Relaxed surfaces of Al4SiN4C (R3m)

Miller indices refer to the conventional cell with roughly a = 3.1 Å, c = 37.4 Å. A slab's termination, or an adsorbate's site, needn't be the most stable one. Unless it was free, the lattice is the bulk crystal's, which may come from another functional.

A (11-20) slab (28 Al, 7 C, 28 N and 7 Si atoms), relaxed in r2SCAN:
70
Lattice="5.3629 0 0 1.7876 12.5331 0 0 0 23.2087" pbc="T T F"
C 3.563 4.533 6.942
N 5.353 1.846 6.988
N 5.368 6.835 7.001
N 3.572 9.304 6.975
N 5.398 11.847 6.971
Al 3.75 2.644 7.136
Al 3.694 7.531 7.077
Al 5.175 10.093 7.134
Al 5.209 0.087 7.16
Si 5.171 5.179 7.235
Al 2.659 9.983 8.447
Al 4.479 12.531 8.447
N 2.702 1.88 8.484
Al 0.919 2.489 8.456
C 0.92 4.508 8.513
Si 2.693 5.068 8.468
N 2.685 6.886 8.507
Al 6.277 7.5 8.473
N 6.242 9.37 8.492
N 2.703 11.88 8.491
N 3.561 9.387 10.049
N 5.368 11.904 10.047
N 5.391 1.873 10.053
Al 3.599 2.501 10.064
C 3.578 4.536 10.055
Si 5.365 5.069 10.076
N 5.379 6.896 10.055
Al 3.586 7.505 10.06
Al 5.351 10.012 10.062
Al 1.801 12.525 10.065
N 2.7 1.873 11.604
Al 0.912 2.498 11.604
C 0.911 4.527 11.604
Si 2.695 5.07 11.604
N 2.69 6.899 11.604
Al 6.266 7.503 11.604
N 6.251 9.386 11.604
Al 2.68 10.004 11.604
N 2.695 11.893 11.604
Al 4.484 12.526 11.604
Al 3.599 2.501 13.145
Si 5.365 5.069 13.133
Al 3.586 7.505 13.148
Al 5.351 10.012 13.147
Al 1.801 12.525 13.144
N 5.391 1.873 13.156
C 3.578 4.536 13.154
N 5.379 6.896 13.153
N 3.561 9.387 13.16
N 5.368 11.904 13.161
N 2.702 1.88 14.725
C 0.92 4.508 14.696
Si 2.693 5.068 14.741
N 2.685 6.886 14.702
Al 6.277 7.5 14.736
N 6.242 9.37 14.717
N 2.703 11.88 14.718
Al 0.919 2.489 14.753
Al 2.659 9.983 14.762
Al 4.479 12.531 14.762
Al 5.209 0.087 16.049
Si 5.171 5.179 15.974
Al 3.75 2.644 16.073
Al 3.694 7.531 16.131
Al 5.175 10.093 16.075
N 5.353 1.846 16.22
N 5.368 6.835 16.208
N 3.572 9.304 16.234
N 5.398 11.847 16.237
C 3.563 4.533 16.267

A (10-11) slab (16 Al, 4 C, 16 N and 4 Si atoms), relaxed in r2SCAN with the first 20 atoms held:
40
Lattice="3.0962 0 0 -1.5481 12.5649 0 0 0 23.5032" pbc="T T F"
N 0 9.49 9.635
Al 0 7.612 9.769
C 0 4.653 9.98
Al 0 2.631 10.124
N 1.548 12.061 10.347
Al 1.548 10.176 10.482
N 1.548 7.075 10.703
Si 1.548 5.25 10.833
N 1.548 2.066 11.06
Al 1.548 0.191 11.194
N 1.548 9.68 12.309
Al 1.548 7.803 12.443
C 1.548 4.844 12.654
Al 1.548 2.821 12.798
N 0 12.252 13.022
Al 0 10.367 13.156
N 0 7.265 13.378
Si 0 5.441 13.508
N 0 2.257 13.735
Al 0 0.381 13.869
N 1.548 9.252 6.998
Al 1.548 7.544 7.277
C 1.548 4.385 7.397
Al 0 10.034 7.604
Al 1.548 2.507 7.655
N 0 11.863 7.76
N 0 6.818 8.008
Si 0 5.021 8.089
N 0 1.84 8.378
Al 1.548 12.481 8.45
N 0 9.867 15.044
Al 0 8 15.16
C 0 4.959 15.396
Al 0 2.931 15.559
Al 1.548 10.535 15.835
N 1.548 12.381 15.765
Si 1.548 5.749 15.867
N 1.548 7.402 15.969
Al 1.548 0.632 16.376
N 1.548 2.375 16.364

A (0001) slab (4 Al, 1 C, 4 N and 1 Si atoms), relaxed in r2SCAN with the first 3 atoms held:
10
Lattice="3.0962 0 0 -1.5481 2.6814 0 0 0 24.4251" pbc="T T F"
N 0 0 11.809
Al 0 1.788 12.433
N 0 1.788 14.323
C 0 0 7.126
Si 0 1.788 7.474
N 0 1.788 9.355
Al 0 0 9.896
Al 1.548 0.894 14.91
N 1.548 0.894 16.837
Al 0 1.788 17.444

A (10-14) slab (16 Al, 4 C, 16 N and 4 Si atoms), relaxed in r2SCAN with the first 17 atoms held:
40
Lattice="3.0962 0 0 0 13.0331 0 0 0 24.3908" pbc="T T F"
N 0 9.516 10.231
N 1.548 12.179 10.401
N 0 1.808 10.571
Al 0 7.707 10.747
Al 1.548 10.362 10.919
Al 0 0 11.087
C 0 4.854 11.561
N 1.548 7.372 11.772
Al 0 2.904 12.117
Si 1.548 5.613 12.274
N 1.548 10.252 12.809
N 0 12.915 12.979
N 1.548 2.544 13.149
Al 1.548 8.442 13.326
Al 0 11.098 13.498
Al 1.548 0.735 13.665
C 1.548 5.59 14.139
Al 0 0.405 7.15
N 1.548 8.809 7.683
N 0 11.591 7.79
N 1.548 0.944 7.94
Al 0 9.646 8.135
Al 1.548 7.163 8.321
Al 1.548 12.128 8.607
C 1.548 4.113 9.078
N 0 6.625 9.169
Al 1.548 2.21 9.484
Si 0 4.847 9.641
N 0 8.126 14.335
Al 1.548 3.657 14.765
Si 0 6.339 14.849
N 0 10.961 15.403
N 0 3.16 15.632
N 1.548 0.494 15.725
Al 0 1.486 16.035
Al 0 9.125 15.984
Al 1.548 11.702 15.97
C 0 6.515 16.711
N 1.548 8.976 16.957
Si 1.548 7.269 17.079
